Relaxed structures from a DFT study of an adatom of O on free-standing monolayer WS2 (2H) under 2% biaxial compression

They can include metastable forms and reference structures, such as a clean host or a free molecule. Learned potentials proposed many of the starting structures, and made any amorphous part.

A slab (OS72W36, charge +2), relaxed in r2SCAN+rVV10:
109
Lattice="18.6395 0 0 -9.3197 16.1423 0 0 0 19" pbc="T T F"
S 0.008 1.813 7.228
S 15.528 1.819 7.23
S 6.194 12.548 7.238
S 9.341 12.541 7.233
S -7.748 15.242 7.23
S 4.645 15.235 7.238
S 7.762 15.241 7.25
S 3.108 1.792 7.254
S 6.214 1.796 7.258
S 9.321 1.791 7.259
S 12.419 1.791 7.254
S -1.556 4.49 7.253
S 1.556 4.493 7.255
S 4.664 4.484 7.258
S 7.763 4.48 7.258
S 10.87 4.488 7.258
S 13.98 4.488 7.256
S -3.108 7.181 7.257
S 0.004 7.176 7.258
S 3.103 7.172 7.259
S 6.21 7.176 7.259
S 9.323 7.171 7.258
S 12.423 7.171 7.257
S -4.654 9.862 7.258
S -1.556 9.862 7.26
S 1.55 9.867 7.261
S 4.66 9.86 7.258
S 7.762 9.858 7.254
S 10.874 9.863 7.256
S -6.208 12.548 7.254
S 3.096 12.548 7.257
S -3.105 12.557 7.259
S 0.002 12.553 7.261
S -4.65 15.244 7.256
S -1.556 15.241 7.26
S 1.547 15.248 7.259
W 0.024 0.017 8.806
W 6.216 0.004 8.846
W 15.507 0.027 8.811
W -1.55 2.685 8.828
W 1.55 2.695 8.835
W 4.656 2.689 8.843
W 7.769 2.687 8.846
W 10.873 2.695 8.844
W 13.976 2.688 8.836
W -3.107 5.388 8.842
W -0.002 5.381 8.842
W 3.111 5.378 8.845
W 6.215 5.384 8.846
W 9.313 5.378 8.845
W 12.428 5.378 8.845
W -1.55 8.067 8.846
W 1.554 8.075 8.847
W 4.654 8.068 8.846
W 7.769 8.067 8.844
W 10.874 8.074 8.845
W 13.974 8.069 8.845
W -6.208 10.756 8.843
W -3.105 10.765 8.846
W -0.006 10.759 8.848
W 3.109 10.757 8.846
W 6.212 10.768 8.839
W 9.316 10.761 8.837
W -1.55 13.448 8.848
W 4.652 13.448 8.837
W 7.774 13.415 8.813
W -7.766 13.457 8.83
W -4.662 13.451 8.843
W 1.553 13.456 8.847
W -6.211 16.134 8.836
W -0.007 16.14 8.847
W 3.11 16.135 8.84
S 7.759 15.239 10.303
S -0.001 1.787 10.418
S 3.1 1.789 10.423
S 6.21 1.797 10.432
S 9.323 1.792 10.433
S 12.426 1.79 10.427
S 15.537 1.795 10.421
S -1.556 4.475 10.422
S 1.551 4.484 10.428
S 4.663 4.481 10.432
S 7.763 4.48 10.434
S 10.872 4.487 10.432
S 13.984 4.48 10.427
S -3.108 7.177 10.432
S 0.003 7.171 10.433
S 3.104 7.17 10.434
S 6.212 7.177 10.432
S 9.322 7.173 10.431
S 12.423 7.171 10.433
S -4.657 9.863 10.433
S -1.557 9.86 10.434
S 1.552 9.867 10.435
S 4.666 9.864 10.431
S 7.764 9.864 10.427
S 10.87 9.869 10.428
S -6.22 12.555 10.425
S -3.11 12.558 10.433
S 0.003 12.553 10.435
S 3.106 12.553 10.431
S 6.215 12.564 10.424
S 9.324 12.559 10.422
S -7.776 15.249 10.418
S -4.66 15.245 10.429
S -1.557 15.242 10.435
S 4.671 15.245 10.423
S 1.554 15.25 10.432
O 7.758 15.241 11.772

A slab (OS72W36, charge +2, net moment 2 μB), relaxed in r2SCAN+rVV10:
109
Lattice="18.6395 0 0 -9.3197 16.1423 0 0 0 19" pbc="T T F"
S 0.004 1.816 7.231
S 15.53 1.816 7.231
S 6.196 12.541 7.232
S 9.338 12.541 7.232
S -7.745 15.236 7.231
S 4.639 15.237 7.232
S 7.767 15.245 7.248
S 3.112 1.796 7.255
S 6.216 1.794 7.263
S 9.318 1.794 7.263
S 12.422 1.796 7.256
S -1.553 4.494 7.256
S 1.557 4.49 7.259
S 4.662 4.486 7.263
S 7.767 4.484 7.264
S 10.872 4.485 7.263
S 13.976 4.49 7.259
S -3.107 7.177 7.263
S 0 7.178 7.263
S 3.106 7.175 7.263
S 6.213 7.172 7.263
S 9.321 7.172 7.264
S 12.427 7.174 7.263
S -4.657 9.862 7.263
S -1.553 9.864 7.265
S 1.551 9.862 7.263
S 4.657 9.858 7.26
S 7.767 9.859 7.256
S 10.877 9.858 7.26
S -6.204 12.549 7.256
S 3.098 12.549 7.257
S -3.103 12.553 7.263
S -0.003 12.553 7.263
S -4.652 15.245 7.259
S -1.553 15.244 7.263
S 1.547 15.245 7.259
W 0.031 0.017 8.807
W 6.215 -0.001 8.849
W 9.318 -0.001 8.85
W 15.503 0.017 8.808
W -1.553 2.69 8.831
W 1.551 2.69 8.837
W 4.661 2.69 8.847
W 10.873 2.69 8.848
W 13.983 2.69 8.838
W -3.108 5.382 8.847
W 0.002 5.382 8.846
W 3.108 5.382 8.85
W 7.767 8.07 8.848
W -6.212 10.759 8.847
W 3.106 10.759 8.847
W 6.212 10.764 8.839
W 9.322 10.764 8.838
W 7.767 13.417 8.809
W -7.766 13.451 8.831
W -4.657 13.452 8.846
W 1.551 13.452 8.847
W 4.66 13.451 8.832
W -6.214 16.139 8.837
W 3.108 16.139 8.838
W 7.767 2.691 8.851
W 6.215 5.38 8.851
W 9.319 5.38 8.852
W 12.426 5.382 8.85
W -4.66 8.07 8.852
W -1.553 8.071 8.852
W 1.554 8.07 8.852
W 4.659 8.069 8.85
W 10.874 8.069 8.85
W -3.106 10.761 8.852
W 0 10.761 8.852
W -1.553 13.452 8.851
S 7.769 15.247 10.301
S -0.004 1.787 10.42
S 3.103 1.791 10.427
S 6.212 1.793 10.436
S 9.321 1.793 10.437
S 12.431 1.791 10.427
S 15.538 1.787 10.42
S -1.553 4.478 10.428
S 1.553 4.479 10.431
S 4.659 4.482 10.436
S 7.767 4.483 10.44
S 10.874 4.482 10.437
S 13.981 4.479 10.432
S -3.106 7.172 10.438
S 0 7.172 10.438
S 3.107 7.174 10.439
S 6.214 7.175 10.437
S 9.319 7.175 10.437
S 12.426 7.174 10.439
S -4.661 9.865 10.438
S -1.553 9.864 10.44
S 1.555 9.865 10.438
S 4.663 9.867 10.432
S 7.767 9.869 10.428
S 10.87 9.867 10.432
S -6.218 12.558 10.428
S -3.108 12.556 10.438
S 0.002 12.555 10.438
S 3.112 12.558 10.428
S 6.216 12.562 10.421
S 9.318 12.562 10.421
S -7.774 15.244 10.42
S -4.664 15.246 10.431
S -1.553 15.245 10.438
S 1.558 15.246 10.432
S 4.668 15.244 10.42
O 7.771 15.25 11.769

A slab (OS72W36, charge +1, net moment 1 μB), relaxed in r2SCAN+rVV10:
109
Lattice="18.6395 0 0 -9.3197 16.1423 0 0 0 19" pbc="T T F"
S 0.006 1.814 7.229
S 15.529 1.817 7.229
S 6.195 12.544 7.232
S 9.34 12.541 7.23
S -7.747 15.239 7.23
S 4.643 15.236 7.232
S 7.765 15.243 7.246
S 3.109 1.793 7.253
S 6.214 1.795 7.259
S 9.32 1.793 7.259
S 12.422 1.793 7.253
S -1.554 4.492 7.252
S 1.556 4.492 7.255
S 4.663 4.484 7.259
S 7.765 4.482 7.26
S 10.871 4.486 7.259
S 13.979 4.489 7.255
S -3.107 7.179 7.259
S 0.002 7.177 7.259
S 3.105 7.173 7.259
S 6.212 7.174 7.259
S 9.322 7.172 7.259
S 12.426 7.173 7.259
S -4.655 9.862 7.259
S -1.554 9.863 7.261
S 1.55 9.864 7.259
S 4.658 9.859 7.256
S 7.765 9.859 7.253
S 10.876 9.861 7.255
S -6.205 12.549 7.253
S 3.097 12.548 7.253
S -3.104 12.555 7.259
S 0 12.553 7.26
S -4.651 15.244 7.255
S -1.554 15.243 7.26
S 1.546 15.246 7.255
W 0.025 0.016 8.805
W 6.215 0.002 8.845
W 9.317 -0.001 8.845
W 15.508 0.021 8.807
W -1.552 2.688 8.826
W 1.551 2.694 8.834
W 4.658 2.69 8.843
W 7.768 2.689 8.846
W 10.874 2.692 8.843
W 13.981 2.691 8.834
W -3.107 5.385 8.841
W 0 5.382 8.841
W 3.109 5.379 8.845
W 6.215 5.382 8.846
W 9.317 5.379 8.846
W 12.427 5.379 8.844
W -1.552 8.069 8.846
W 1.554 8.073 8.846
W 4.657 8.07 8.845
W 7.768 8.069 8.843
W 10.874 8.072 8.845
W 13.978 8.07 8.846
W -6.21 10.758 8.842
W -3.105 10.763 8.846
W -0.003 10.76 8.847
W 3.107 10.758 8.842
W 6.211 10.765 8.835
W 9.32 10.763 8.834
W -1.552 13.45 8.846
W 4.656 13.45 8.829
W 7.77 13.418 8.808
W -7.765 13.453 8.827
W -4.66 13.452 8.842
W 1.553 13.454 8.842
W -6.212 16.136 8.834
W 3.108 16.136 8.834
S 7.764 15.241 10.3
S -0.002 1.787 10.415
S 3.101 1.789 10.421
S 6.211 1.795 10.431
S 9.323 1.793 10.43
S 12.43 1.79 10.422
S 15.537 1.791 10.415
S -1.554 4.476 10.421
S 1.552 4.482 10.426
S 4.661 4.482 10.431
S 7.765 4.482 10.432
S 10.873 4.484 10.43
S 13.983 4.48 10.426
S -3.107 7.174 10.432
S 0.002 7.172 10.431
S 3.106 7.172 10.432
S 6.213 7.177 10.43
S 9.321 7.175 10.43
S 12.425 7.172 10.432
S -4.659 9.865 10.432
S -1.555 9.862 10.433
S 1.554 9.866 10.432
S 4.664 9.866 10.427
S 7.766 9.867 10.423
S 10.87 9.869 10.426
S -6.219 12.556 10.422
S -3.109 12.557 10.432
S 0.003 12.555 10.432
S 3.109 12.555 10.424
S 6.215 12.563 10.416
S 9.321 12.56 10.416
S -7.775 15.246 10.415
S -4.661 15.246 10.427
S -1.554 15.244 10.432
S 1.556 15.248 10.427
S 4.67 15.244 10.415
O 7.763 15.24 11.771

A slab (OS72W36), relaxed in r2SCAN+rVV10:
109
Lattice="18.6395 0 0 -9.3197 16.1423 0 0 0 19" pbc="T T F"
S 0.003 1.814 7.227
S 3.109 1.794 7.249
S 12.425 1.794 7.249
S 15.531 1.814 7.228
S -1.553 4.493 7.248
S 7.767 9.862 7.25
S 6.197 12.542 7.228
S 9.337 12.542 7.228
S -6.205 12.55 7.249
S 3.099 12.55 7.249
S -7.747 15.237 7.227
S 4.641 15.237 7.228
S 7.767 15.245 7.243
S 6.215 1.794 7.254
S 9.319 1.794 7.254
S 1.556 4.49 7.25
S 4.661 4.485 7.254
S 7.767 4.484 7.256
S 10.873 4.484 7.254
S 13.978 4.489 7.251
S -3.106 7.177 7.255
S 0.001 7.177 7.254
S 3.107 7.174 7.255
S 6.213 7.173 7.254
S 9.32 7.173 7.254
S 12.427 7.174 7.255
S -4.657 9.863 7.255
S -1.553 9.864 7.257
S 1.551 9.863 7.255
S 4.656 9.859 7.251
S 10.877 9.859 7.251
S -3.103 12.553 7.254
S -0.002 12.553 7.255
S -4.653 15.244 7.25
S -1.553 15.244 7.255
S 1.548 15.244 7.251
W 0.027 0.015 8.804
W 6.214 0 8.839
W 9.32 0 8.839
W 15.508 0.015 8.805
W -1.553 2.691 8.822
W 1.55 2.692 8.829
W 4.66 2.69 8.837
W 7.767 2.69 8.84
W 10.874 2.69 8.837
W 13.984 2.693 8.83
W -3.107 5.382 8.837
W 0.002 5.382 8.836
W 3.108 5.381 8.839
W 6.214 5.38 8.84
W 9.32 5.38 8.84
W 12.426 5.381 8.839
W -4.659 8.071 8.841
W -1.553 8.071 8.841
W 1.553 8.071 8.841
W 4.66 8.07 8.839
W 7.767 8.071 8.838
W 10.873 8.07 8.839
W -6.212 10.759 8.837
W -3.106 10.761 8.841
W 0 10.761 8.841
W 3.106 10.759 8.837
W 6.21 10.763 8.83
W 9.324 10.763 8.83
W 7.767 13.422 8.805
W -7.765 13.451 8.822
W -4.657 13.451 8.836
W -1.553 13.451 8.841
W 1.552 13.452 8.837
W 4.659 13.451 8.823
W -6.212 16.137 8.829
W 3.107 16.137 8.83
S 7.768 15.246 10.298
S -0.004 1.789 10.41
S 3.103 1.791 10.415
S 6.212 1.793 10.424
S 9.322 1.793 10.424
S 12.431 1.791 10.416
S 15.538 1.789 10.41
S -1.553 4.479 10.416
S 1.553 4.481 10.421
S 4.66 4.482 10.424
S 7.767 4.484 10.425
S 10.874 4.482 10.424
S 13.981 4.481 10.421
S -3.106 7.173 10.425
S 0 7.172 10.425
S 3.108 7.174 10.425
S 6.214 7.175 10.424
S 9.319 7.175 10.424
S 12.426 7.174 10.425
S -4.66 9.865 10.425
S -1.553 9.864 10.426
S 1.555 9.865 10.426
S 4.662 9.866 10.421
S 7.767 9.87 10.416
S 10.872 9.867 10.421
S -6.217 12.557 10.416
S -3.107 12.555 10.425
S 0.002 12.555 10.425
S 3.111 12.557 10.417
S 6.216 12.561 10.411
S 9.319 12.561 10.41
S -7.772 15.244 10.41
S -4.662 15.246 10.42
S -1.553 15.246 10.425
S 1.556 15.245 10.421
S 4.667 15.244 10.41
O 7.77 15.249 11.773

A slab (OS72W36), relaxed in HSE06:
109
Lattice="18.5744 0 0 -9.2872 16.0859 0 0 0 19" pbc="T T F"
S 0.003 1.807 7.233
S 15.476 1.807 7.233
S 6.176 12.499 7.233
S 9.303 12.499 7.233
S -7.721 15.185 7.233
S 4.626 15.185 7.233
S 3.098 1.788 7.252
S 6.193 1.788 7.257
S 9.286 1.788 7.257
S 12.381 1.788 7.252
S -1.548 4.477 7.252
S 1.55 4.474 7.254
S 4.645 4.469 7.257
S 7.74 4.468 7.258
S 10.834 4.469 7.257
S 13.929 4.474 7.254
S 3.095 7.15 7.258
S 6.191 7.148 7.257
S 9.288 7.148 7.257
S 12.384 7.15 7.258
S -3.095 7.152 7.257
S 0 7.152 7.258
S -4.641 9.829 7.257
S -1.548 9.83 7.26
S 1.545 9.829 7.258
S 4.64 9.825 7.254
S 7.74 9.828 7.252
S 10.839 9.826 7.253
S -6.184 12.507 7.252
S -3.093 12.51 7.257
S -0.002 12.51 7.258
S 3.088 12.507 7.252
S -4.637 15.191 7.254
S -1.548 15.191 7.258
S 1.542 15.191 7.254
S 7.739 15.192 7.25
W 0.025 0.014 8.807
W 6.192 0 8.837
W 9.287 0 8.837
W 15.454 0.014 8.807
W -1.548 2.682 8.822
W 1.545 2.684 8.828
W 4.644 2.681 8.835
W 7.74 2.681 8.838
W 10.835 2.681 8.835
W 13.934 2.684 8.828
W -3.097 5.364 8.835
W 0.001 5.364 8.835
W 3.097 5.362 8.837
W 6.192 5.362 8.838
W 9.287 5.362 8.838
W 12.383 5.362 8.837
W -4.643 8.043 8.839
W -1.548 8.043 8.839
W 1.548 8.043 8.839
W 4.644 8.042 8.837
W 7.74 8.043 8.835
W 10.835 8.042 8.837
W -6.19 10.722 8.835
W -3.095 10.724 8.839
W 0 10.724 8.839
W 3.095 10.722 8.835
W 6.188 10.725 8.828
W 9.292 10.725 8.828
W -7.738 13.404 8.822
W -4.641 13.405 8.835
W -1.548 13.405 8.839
W 1.546 13.405 8.835
W 4.643 13.404 8.822
W 7.74 13.376 8.807
W -6.19 16.082 8.828
W 3.095 16.082 8.828
S 7.74 15.192 10.3
S -0.003 1.785 10.405
S 3.092 1.785 10.41
S 6.19 1.788 10.417
S 9.289 1.788 10.417
S 12.387 1.785 10.41
S 15.482 1.785 10.405
S -1.548 4.464 10.41
S 1.547 4.466 10.414
S 4.643 4.467 10.417
S 7.74 4.468 10.418
S 10.836 4.467 10.417
S 13.932 4.466 10.414
S -3.096 7.148 10.419
S 0 7.148 10.419
S 3.097 7.149 10.418
S 12.383 7.149 10.418
S 6.193 7.15 10.417
S 9.287 7.15 10.417
S -4.644 9.831 10.419
S -1.548 9.83 10.42
S 1.549 9.831 10.419
S 4.645 9.832 10.414
S 7.74 9.835 10.41
S 10.834 9.832 10.414
S -6.195 12.513 10.41
S -3.097 12.512 10.419
S 0.001 12.512 10.419
S 3.099 12.513 10.41
S 6.192 12.515 10.405
S 9.287 12.515 10.405
S -7.743 15.191 10.405
S -4.646 15.193 10.414
S -1.548 15.193 10.418
S 1.55 15.193 10.415
S 4.647 15.191 10.405
O 7.74 15.192 11.767

A slab (OS72W36, charge -1, net moment 1 μB), relaxed in r2SCAN+rVV10:
109
Lattice="18.6395 0 0 -9.3197 16.1423 0 0 0 19" pbc="T T F"
S -0.002 1.796 7.214
S 3.108 1.794 7.223
S 6.214 1.795 7.225
S 9.32 1.795 7.225
S 12.426 1.795 7.223
S 15.536 1.797 7.214
S -1.552 4.484 7.222
S 1.553 4.485 7.224
S 4.662 4.483 7.225
S 7.767 4.484 7.225
S 10.873 4.483 7.225
S 13.982 4.485 7.224
S -3.106 7.176 7.225
S 0.001 7.176 7.225
S 3.107 7.174 7.226
S 6.215 7.173 7.225
S 9.32 7.173 7.225
S 12.428 7.174 7.226
S -4.657 9.863 7.225
S -1.552 9.864 7.224
S 1.553 9.863 7.224
S 4.659 9.865 7.223
S 7.767 9.863 7.223
S 10.876 9.865 7.224
S -6.212 12.555 7.222
S -3.104 12.554 7.225
S -0.001 12.554 7.224
S 3.108 12.555 7.221
S 6.211 12.555 7.213
S 9.324 12.555 7.213
S -7.764 15.242 7.214
S -4.659 15.244 7.224
S -1.552 15.245 7.226
S 1.554 15.244 7.223
S 4.659 15.242 7.213
S 7.768 15.246 7.155
W 3.108 0.002 8.807
W 6.213 0 8.81
W 9.321 0 8.81
W 12.426 0.003 8.806
W -1.553 2.688 8.802
W 1.556 2.689 8.807
W 4.66 2.69 8.81
W 7.767 2.692 8.811
W 10.874 2.69 8.81
W 13.978 2.69 8.807
W -3.103 5.381 8.809
W -0.002 5.381 8.809
W 3.107 5.38 8.81
W 6.215 5.38 8.811
W 9.319 5.38 8.811
W 12.427 5.38 8.81
W -4.659 8.071 8.811
W -1.552 8.073 8.811
W 1.554 8.071 8.811
W 4.661 8.072 8.81
W 7.767 8.071 8.809
W 10.874 8.071 8.81
W -6.211 10.764 8.809
W -3.104 10.76 8.811
W -0.001 10.76 8.81
W 3.106 10.764 8.809
W 6.216 10.759 8.806
W 9.319 10.759 8.806
W -4.66 13.449 8.809
W 1.556 13.45 8.809
W -7.767 13.452 8.802
W -1.552 13.451 8.81
W 4.663 13.453 8.801
W 7.767 13.488 8.794
W 6.245 16.124 8.794
W 9.289 16.124 8.795
S -0.003 1.787 10.389
S 3.105 1.792 10.392
S 6.212 1.795 10.396
S 9.322 1.795 10.396
S 12.429 1.792 10.392
S 15.537 1.786 10.389
S -1.552 4.477 10.393
S 1.552 4.481 10.394
S 4.661 4.482 10.396
S 7.767 4.484 10.397
S 10.873 4.482 10.397
S 13.983 4.481 10.394
S -3.105 7.174 10.396
S 0.001 7.174 10.396
S 3.108 7.174 10.394
S 6.216 7.175 10.396
S 9.319 7.175 10.396
S 12.427 7.174 10.395
S -4.659 9.865 10.396
S -1.552 9.865 10.397
S 1.554 9.865 10.396
S 4.662 9.868 10.393
S 7.767 9.866 10.391
S 10.873 9.868 10.394
S -6.218 12.558 10.392
S -3.106 12.555 10.396
S 0.001 12.555 10.396
S 3.114 12.559 10.392
S 6.218 12.562 10.388
S 9.316 12.561 10.388
S -7.773 15.245 10.389
S -4.663 15.244 10.394
S -1.552 15.245 10.394
S 1.558 15.244 10.394
S 4.669 15.245 10.388
S 7.767 15.245 10.361
O 7.764 15.242 11.845

A slab (OS72W36, charge -2), relaxed in r2SCAN+rVV10:
109
Lattice="18.6395 0 0 -9.3197 16.1423 0 0 0 19" pbc="T T F"
S 7.769 15.245 7.071
S -0.002 1.777 7.206
S 3.111 1.795 7.2
S 6.214 1.794 7.199
S 9.32 1.794 7.199
S 12.423 1.795 7.201
S 15.535 1.776 7.207
S -1.552 4.472 7.2
S 1.55 4.482 7.198
S 4.662 4.483 7.199
S 7.767 4.484 7.2
S 10.872 4.483 7.198
S 13.985 4.482 7.197
S -3.105 7.174 7.2
S 0.001 7.174 7.2
S 3.107 7.175 7.202
S 6.215 7.173 7.2
S 9.319 7.173 7.199
S 12.428 7.175 7.201
S -4.659 9.865 7.201
S -1.552 9.865 7.199
S 1.555 9.865 7.201
S 4.661 9.87 7.199
S 7.767 9.86 7.203
S 10.875 9.869 7.199
S -6.223 12.56 7.201
S -3.106 12.555 7.201
S 0.002 12.555 7.201
S 3.119 12.561 7.202
S 6.228 12.565 7.209
S 9.306 12.564 7.209
S -4.663 15.242 7.198
S -1.552 15.244 7.201
S 1.559 15.242 7.198
S -7.781 15.25 7.207
S 4.677 15.252 7.207
W 3.116 0.01 8.787
W 12.418 0.011 8.787
W 1.567 2.692 8.787
W 4.662 2.691 8.785
W 7.767 2.691 8.785
W 10.872 2.691 8.785
W 13.966 2.693 8.786
W 17.087 2.682 8.785
W -3.101 5.377 8.785
W -0.004 5.377 8.785
W 3.105 5.379 8.784
W 6.215 5.38 8.786
W 9.32 5.38 8.786
W 12.43 5.379 8.784
W -4.658 8.071 8.785
W -1.552 8.072 8.785
W 1.554 8.071 8.785
W 4.661 8.074 8.786
W 7.767 8.068 8.786
W 10.874 8.074 8.785
W 6.219 10.748 8.789
W 9.316 10.747 8.789
W -6.213 10.767 8.786
W -3.104 10.76 8.785
W 0 10.76 8.786
W 3.109 10.767 8.787
W -4.664 13.449 8.786
W 1.56 13.449 8.787
W -1.552 13.451 8.785
W 4.669 13.456 8.787
W 10.867 13.455 8.786
W 7.768 13.559 8.792
W -3.108 16.14 8.784
W 0.004 16.14 8.785
W 6.307 16.089 8.79
W 9.23 16.089 8.79
S 0.003 1.781 10.369
S 3.111 1.795 10.37
S 6.214 1.794 10.372
S 9.321 1.795 10.372
S 12.423 1.796 10.37
S 15.531 1.781 10.369
S -1.552 4.472 10.371
S 1.551 4.482 10.373
S 4.662 4.482 10.372
S 7.767 4.483 10.371
S 10.873 4.483 10.372
S 13.984 4.483 10.373
S -3.105 7.173 10.37
S 0 7.173 10.37
S 3.108 7.174 10.368
S 6.215 7.173 10.373
S 9.319 7.173 10.373
S 12.427 7.173 10.368
S -4.659 9.865 10.371
S -1.552 9.864 10.371
S 1.555 9.865 10.371
S 4.66 9.868 10.375
S 7.768 9.859 10.372
S 10.875 9.867 10.375
S -6.222 12.56 10.372
S -3.106 12.554 10.371
S 0.002 12.555 10.371
S 3.118 12.561 10.373
S 6.226 12.559 10.371
S 9.309 12.559 10.371
S -4.662 15.243 10.373
S -1.552 15.245 10.368
S 1.557 15.243 10.374
S 7.769 15.247 10.435
S -7.775 15.253 10.37
S 4.671 15.254 10.37
O 7.77 15.253 11.929

A slab (OS72W36, charge -2, net moment 2 μB), relaxed in r2SCAN+rVV10:
109
Lattice="18.6395 0 0 -9.3197 16.1423 0 0 0 19" pbc="T T F"
S 7.767 15.245 7.149
S -0.004 1.799 7.211
S 3.109 1.795 7.218
S 6.217 1.789 7.218
S 9.317 1.792 7.217
S 12.429 1.797 7.21
S 15.533 1.794 7.209
S -1.55 4.486 7.207
S 1.55 4.483 7.216
S 4.658 4.487 7.219
S 7.767 4.483 7.22
S 10.875 4.479 7.22
S 13.979 4.483 7.217
S -3.103 7.171 7.219
S -0.003 7.174 7.216
S 3.11 7.177 7.211
S 6.212 7.172 7.217
S 9.317 7.177 7.22
S 12.427 7.175 7.222
S -4.66 9.867 7.22
S -1.553 9.864 7.219
S 1.554 9.859 7.219
S 4.656 9.863 7.215
S 7.77 9.865 7.208
S 10.873 9.864 7.216
S -6.21 12.557 7.209
S -3.107 12.553 7.217
S -0.004 12.558 7.219
S 3.108 12.556 7.217
S 6.214 12.551 7.21
S 9.32 12.554 7.208
S -7.763 15.239 7.211
S -4.661 15.242 7.216
S -1.549 15.248 7.209
S 1.551 15.242 7.216
S 4.657 15.246 7.211
W 3.11 0.005 8.801
W 12.42 0.013 8.802
W -1.556 2.699 8.797
W 1.558 2.69 8.801
W 4.662 2.69 8.804
W 7.767 2.692 8.805
W 10.88 2.681 8.804
W 13.976 2.689 8.802
W -3.096 5.372 8.804
W -0.005 5.378 8.803
W 3.102 5.391 8.804
W 6.216 5.379 8.805
W 9.318 5.379 8.806
W 12.428 5.381 8.805
W -4.658 8.071 8.806
W -1.553 8.074 8.805
W 1.561 8.062 8.805
W 4.659 8.071 8.804
W 7.764 8.084 8.804
W 10.873 8.072 8.805
W 6.222 10.749 8.801
W -6.216 10.773 8.804
W -3.103 10.759 8.805
W -0.002 10.76 8.805
W 3.106 10.765 8.803
W 9.316 10.757 8.802
W -7.762 13.445 8.797
W -4.662 13.449 8.803
W 1.555 13.449 8.803
W -1.556 13.465 8.805
W 4.663 13.452 8.797
W 7.767 13.492 8.792
W -3.098 16.133 8.804
W -0.002 16.139 8.804
W 6.249 16.122 8.792
W 9.286 16.122 8.791
S -0.004 1.791 10.383
S 3.106 1.793 10.386
S 6.215 1.789 10.391
S 9.318 1.792 10.393
S 12.432 1.795 10.395
S 15.535 1.786 10.386
S -1.55 4.479 10.397
S 1.549 4.48 10.39
S 4.657 4.486 10.39
S 7.767 4.483 10.391
S 10.875 4.478 10.39
S 13.981 4.479 10.391
S -3.102 7.169 10.391
S -0.003 7.172 10.393
S 3.111 7.176 10.397
S 6.213 7.174 10.392
S 9.316 7.178 10.391
S 12.426 7.175 10.389
S -4.662 9.869 10.39
S -1.553 9.864 10.39
S 1.556 9.86 10.389
S 4.658 9.866 10.39
S 7.77 9.868 10.396
S 10.87 9.866 10.391
S -6.215 12.56 10.395
S -3.109 12.554 10.392
S -0.002 12.559 10.39
S 3.113 12.559 10.386
S 6.221 12.556 10.384
S 9.313 12.559 10.386
S -7.77 15.242 10.382
S -4.665 15.243 10.39
S -1.549 15.248 10.4
S 1.554 15.242 10.391
S 4.665 15.249 10.383
S 7.768 15.245 10.362
O 7.77 15.245 11.851

A slab (OS72W36, charge -1, net moment 1 μB), relaxed in HSE06:
109
Lattice="18.5744 0 0 -9.2872 16.0859 0 0 0 19" pbc="T T F"
S 7.74 15.192 7.15
S -0.003 1.785 7.215
S 3.096 1.787 7.218
S 6.191 1.788 7.218
S 9.287 1.788 7.218
S 12.382 1.787 7.218
S 15.482 1.785 7.216
S -1.548 4.465 7.218
S 1.546 4.467 7.218
S 4.644 4.468 7.218
S 7.739 4.468 7.219
S 10.835 4.468 7.218
S 13.933 4.467 7.218
S -3.096 7.15 7.219
S 0 7.15 7.219
S 3.095 7.149 7.219
S 6.192 7.149 7.218
S 9.287 7.149 7.218
S 12.383 7.149 7.219
S -4.643 9.83 7.219
S -1.548 9.83 7.219
S 1.548 9.83 7.219
S 4.644 9.833 7.218
S 7.739 9.83 7.218
S 10.835 9.833 7.218
S -6.194 12.512 7.218
S -3.095 12.511 7.219
S 0 12.511 7.219
S 3.098 12.513 7.218
S 6.192 12.515 7.216
S 9.287 12.515 7.216
S -7.743 15.19 7.215
S -4.646 15.191 7.218
S -1.548 15.192 7.219
S 1.55 15.191 7.218
S 4.647 15.19 7.216
W 3.097 0.004 8.799
W 6.19 -0.001 8.799
W 9.289 -0.001 8.799
W 12.381 0.004 8.799
W -1.548 2.679 8.796
W 1.552 2.68 8.799
W 4.644 2.681 8.798
W 7.739 2.681 8.799
W 10.835 2.681 8.798
W 13.926 2.68 8.798
W -3.094 5.361 8.799
W -0.002 5.361 8.799
W 3.095 5.361 8.799
W 6.192 5.362 8.799
W 9.287 5.362 8.799
W 12.384 5.361 8.798
W -4.643 8.043 8.799
W -1.548 8.043 8.799
W 1.548 8.043 8.799
W 4.644 8.044 8.799
W 7.739 8.043 8.798
W 10.835 8.044 8.798
W -6.191 10.726 8.799
W -3.095 10.724 8.799
W -0.001 10.724 8.799
W 3.096 10.726 8.799
W 6.194 10.72 8.799
W 9.285 10.72 8.799
W -7.741 13.406 8.796
W -4.645 13.404 8.799
W -1.548 13.405 8.799
W 1.55 13.404 8.799
W 4.645 13.406 8.796
W 7.739 13.451 8.795
W 6.232 16.063 8.794
W 9.248 16.063 8.794
S -0.002 1.782 10.378
S 3.096 1.787 10.378
S 6.191 1.788 10.379
S 9.288 1.788 10.379
S 12.383 1.787 10.378
S 15.481 1.782 10.378
S -1.548 4.463 10.379
S 1.546 4.466 10.379
S 4.644 4.467 10.379
S 7.739 4.468 10.378
S 10.835 4.467 10.379
S 13.933 4.466 10.379
S -3.096 7.149 10.379
S 0 7.149 10.379
S 3.096 7.149 10.378
S 6.192 7.149 10.379
S 9.286 7.149 10.379
S 12.383 7.149 10.378
S -4.644 9.83 10.379
S -1.548 9.83 10.379
S 1.548 9.83 10.379
S 4.645 9.833 10.38
S 7.739 9.83 10.378
S 10.834 9.833 10.379
S -6.196 12.514 10.379
S -3.096 12.511 10.379
S 0 12.511 10.379
S 3.1 12.514 10.379
S 6.195 12.515 10.378
S 9.284 12.515 10.378
S -7.745 15.193 10.378
S -4.646 15.192 10.379
S -1.548 15.193 10.378
S 1.551 15.192 10.38
S 4.649 15.193 10.378
S 7.74 15.193 10.373
O 7.741 15.193 11.85
